Relaxed point defects in Zr6O2N (Pnnm)

Each is one defect in a periodic cell, named by the atoms that it adds and removes. Nearby atoms may have rearranged, and its site needn't be the most stable one. Unless it was free, the lattice is the bulk crystal's, which may come from another functional.

One interstitial Fe atom (FeN8O16Zr48), relaxed in LDA with the lattice free:
73
Lattice="0.011 -5.5923 -9.6751 0 0 19.3501 -10.2362 -11.1643 -9.6751" pbc="T T T"
O -7.69 -13.943 -16.122
O -7.683 -13.944 -12.932
Zr -6.428 -12.039 -12.906
Zr -8.994 -13.024 -11.307
O -5.143 -11.15 -11.283
Zr -6.405 -12.131 -9.677
N -5.089 -8.415 -9.688
Zr -1.277 -6.507 -9.687
Zr -8.993 -13.027 -8.052
O -5.129 -11.164 -8.084
Zr -6.393 -9.266 -8.052
O -0.009 -5.556 -8.084
Zr -3.847 -7.482 -8.049
Zr -6.422 -12.051 -6.473
Zr -8.964 -10.241 -6.473
Zr -1.308 -6.455 -6.466
O -7.685 -13.942 -6.447
O -2.569 -8.36 -6.429
Zr -8.974 -12.967 -4.875
Zr -6.412 -9.325 -4.875
N -2.586 -5.565 -4.857
Zr -1.322 -3.732 -4.857
N -7.693 -11.146 -4.84
Zr -3.858 -7.399 -4.843
O -7.692 -13.94 -3.257
O -2.569 -8.36 -3.251
Zr -6.383 -12.048 -3.23
Zr -9.003 -10.245 -3.23
Zr -1.345 -6.464 -3.24
Zr -3.854 -4.67 -3.234
Zr -9.081 -13.076 -1.697
Zr -6.305 -9.216 -1.697
Zr -3.869 -7.453 -1.63
O -0.181 -5.561 -1.625
Zr -1.308 -3.655 -1.639
Fe -7.693 -11.146 -1.392
N -5.122 -8.365 0.005
Zr -1.321 -6.546 -0.001
Zr -3.873 -4.621 -0.012
N -0.061 -2.713 -0.013
Zr -6.233 -12.173 0.093
Zr -9.153 -10.119 0.093
Zr -8.962 -13.037 1.607
O -5.095 -11.129 1.623
Zr -6.424 -9.256 1.607
Zr -3.872 -7.466 1.621
O -0.044 -5.591 1.623
Zr -1.302 -3.646 1.626
Zr -6.417 -12.047 3.228
Zr -8.969 -10.245 3.228
O -2.569 -8.36 3.232
Zr -1.309 -6.465 3.206
Zr -3.842 -4.673 3.209
Zr -8.963 -12.974 4.825
N -7.693 -11.146 4.833
Zr -6.423 -9.319 4.825
Zr -3.827 -7.396 4.818
N -2.564 -5.563 4.818
Zr -1.292 -3.729 4.832
Zr -8.958 -10.253 6.445
O -2.569 -8.36 6.418
Zr -1.296 -6.457 6.441
Zr -3.805 -4.664 6.435
Zr -6.392 -9.269 8.043
Zr -3.841 -7.473 8.036
Zr -1.281 -3.675 8.045
O -4.969 -5.567 8.05
O 0.005 -5.57 8.067
Zr -8.981 -10.161 9.673
Zr -3.828 -4.582 9.674
N -0.027 -2.763 9.68
Zr -1.277 -3.661 11.296
Zr -3.841 -4.662 12.881
